Relaxed structures: Fm-3m Pd(111) on P-31m Ta2N(0001)

4 cells of Pd(111) on 1 of Ta2N(0001), with [1-10] along [11-20]; the film is strained by −4.2% and −4.2% in the plane and +4.4% along its normal. The learned potential PET-MAD placed the film on the substrate, for up to three pairs of terminations. DFT then relaxed up to 6 Å on each side of the interface, with the rest of the substrate held and the rest of the film rigid, and the same atoms of each slab alone.

The interface (N9Pd24Ta18), relaxed in r2SCAN+rVV10:
51
Lattice="5.2791 0 0 -2.6396 4.5719 0 0 0 40.32" pbc="T T F"
N 2.641 1.526 6.565
N 0.004 3.047 6.562
Ta 1.799 0.001 7.51
Ta -0.899 1.562 7.511
Ta 1.743 3.018 7.509
N 0.003 0.003 8.742
Ta 0.882 1.527 9.929
Ta 3.521 3.045 9.925
Ta 0.879 4.571 9.926
N 2.64 1.526 11.166
N 0 3.049 11.165
Ta 1.76 0 12.419
Ta -0.88 1.524 12.419
Ta 1.76 3.048 12.419
N 0 0 13.631
Ta 0.886 1.515 14.838
Ta 3.525 3.038 14.831
Ta 0.881 4.563 14.837
N 2.639 1.515 16.086
N 0.01 3.042 16.085
Ta -0.876 1.522 17.317
Ta 1.774 3.043 17.334
Ta -0.88 4.557 17.331
N -2.631 4.559 18.556
Ta 3.464 0.044 19.712
Ta 0.895 1.578 19.719
Ta 3.552 2.987 19.79
Pd -0.628 1.091 21.908
Pd 0.691 3.319 21.932
Pd 2.065 1.072 21.953
Pd -1.955 3.409 22.214
Pd 3.34 0.325 24.353
Pd 0.695 0.354 24.413
Pd -0.622 2.616 24.415
Pd 2.006 2.61 24.413
Pd 3.338 1.847 26.745
Pd -0.619 4.139 26.747
Pd 2.019 4.138 26.747
Pd 0.697 1.854 26.758
Pd -0.591 1.072 29.091
Pd 2.049 1.072 29.091
Pd -1.91 3.358 29.091
Pd 0.729 3.358 29.091
Pd 0.73 0.305 31.417
Pd 3.37 0.305 31.417
Pd -0.589 2.591 31.417
Pd 2.05 2.591 31.417
Pd 0.732 1.832 33.77
Pd 3.371 1.832 33.77
Pd -0.588 4.118 33.77
Pd 2.051 4.118 33.77

The strained slab of Fm-3m Pd(111) alone (Pd24), relaxed in r2SCAN+rVV10:
24
Lattice="5.2791 0 0 -2.6396 4.5719 0 0 0 25.6" pbc="T T F"
Pd 2.016 1.066 6.934
Pd 4.656 1.066 6.934
Pd 0.697 3.352 6.935
Pd 3.336 3.352 6.934
Pd 0.705 0.306 9.278
Pd 3.344 0.306 9.278
Pd -0.615 2.592 9.278
Pd 2.025 2.592 9.278
Pd 0.712 1.831 11.621
Pd 3.352 1.831 11.621
Pd -0.608 4.117 11.621
Pd 2.032 4.117 11.62
Pd -0.593 1.063 13.959
Pd 2.047 1.063 13.959
Pd -1.913 3.349 13.959
Pd 0.727 3.349 13.959
Pd 0.728 0.296 16.286
Pd 3.367 0.296 16.286
Pd -0.592 2.582 16.286
Pd 2.048 2.582 16.286
Pd 0.729 1.823 18.638
Pd 3.369 1.823 18.638
Pd -0.591 4.109 18.638
Pd 2.049 4.109 18.638
